Relaxed point defects in YHfN2 (R-3m)

Each is one defect in a periodic cell, named by the atoms that it adds and removes. Nearby atoms may have rearranged, and its site needn't be the most stable one. Unless it was free, the lattice is the bulk crystal's, which may come from another functional.

One interstitial Ne atom (Hf16N32NeY16), relaxed in r2SCAN with the lattice free:
65
Lattice="-6.6251 -3.825 -5.5008 0 -7.65 5.5008 -6.6251 3.825 5.5008" pbc="T T T"
N -6.641 -5.741 -4.006
N -8.28 -2.904 -4.006
N -4.956 -2.877 -3.991
Hf -6.601 -1.929 -2.749
N -6.511 -3.775 -1.573
Ne -8.28 -4.796 -0.63
Y -4.96 -2.88 -0.004
Y -6.47 -5.841 0.073
Y -8.28 -2.706 0.073
N -9.953 -7.669 1.511
N -6.606 -7.669 1.511
N -3.303 -7.669 1.512
N -11.604 -4.808 1.511
N -4.955 -4.808 1.511
N -1.654 -4.808 1.51
N -9.931 -1.91 1.511
N -6.628 -1.91 1.511
N -3.292 -1.917 1.495
N -4.978 0.948 1.51
N -8.28 0.95 1.512
N -8.28 -4.796 1.645
Hf -1.654 -0.971 2.573
Hf -9.93 1.901 2.745
Hf -6.629 1.901 2.745
Hf -8.28 -6.697 2.76
Hf -4.949 -6.718 2.769
Hf -3.297 -3.858 2.752
Hf -9.926 -3.845 2.76
Hf -6.633 -3.845 2.76
Hf -11.583 -0.95 2.752
Hf -8.28 -0.95 2.769
Hf -4.976 -0.95 2.752
Hf -3.333 1.896 2.752
N -1.654 -3.013 3.928
N -3.423 0.05 3.928
N -8.28 -8.614 4
N -4.966 -8.628 3.982
N -9.932 -5.75 3.992
N -6.627 -5.75 3.992
N -3.304 -5.75 3.982
N -11.586 -2.887 4
N -8.28 -2.888 3.992
N -4.973 -2.887 4
N -9.941 -0.01 3.982
N -6.618 -0.01 3.982
Y -3.32 -7.659 5.471
Y -9.947 -7.638 5.498
Y -6.612 -7.638 5.498
Y -11.575 -4.819 5.498
Y -8.28 -4.796 5.503
Y -4.984 -4.819 5.498
Y -1.654 -4.803 5.497
Y -9.907 -1.93 5.498
Y -6.652 -1.93 5.498
Y -8.28 0.931 5.471
Y -4.973 0.945 5.497
Y -3.464 -2.016 5.574
N -6.631 -3.844 7.013
Hf -8.28 -2.89 8.246
Hf -4.985 -2.894 8.27
Hf -6.637 -0.033 8.252
N -8.28 -4.796 9.48
N -4.968 -4.803 9.483
N -6.63 -1.925 9.483
Y -6.614 -3.834 10.971
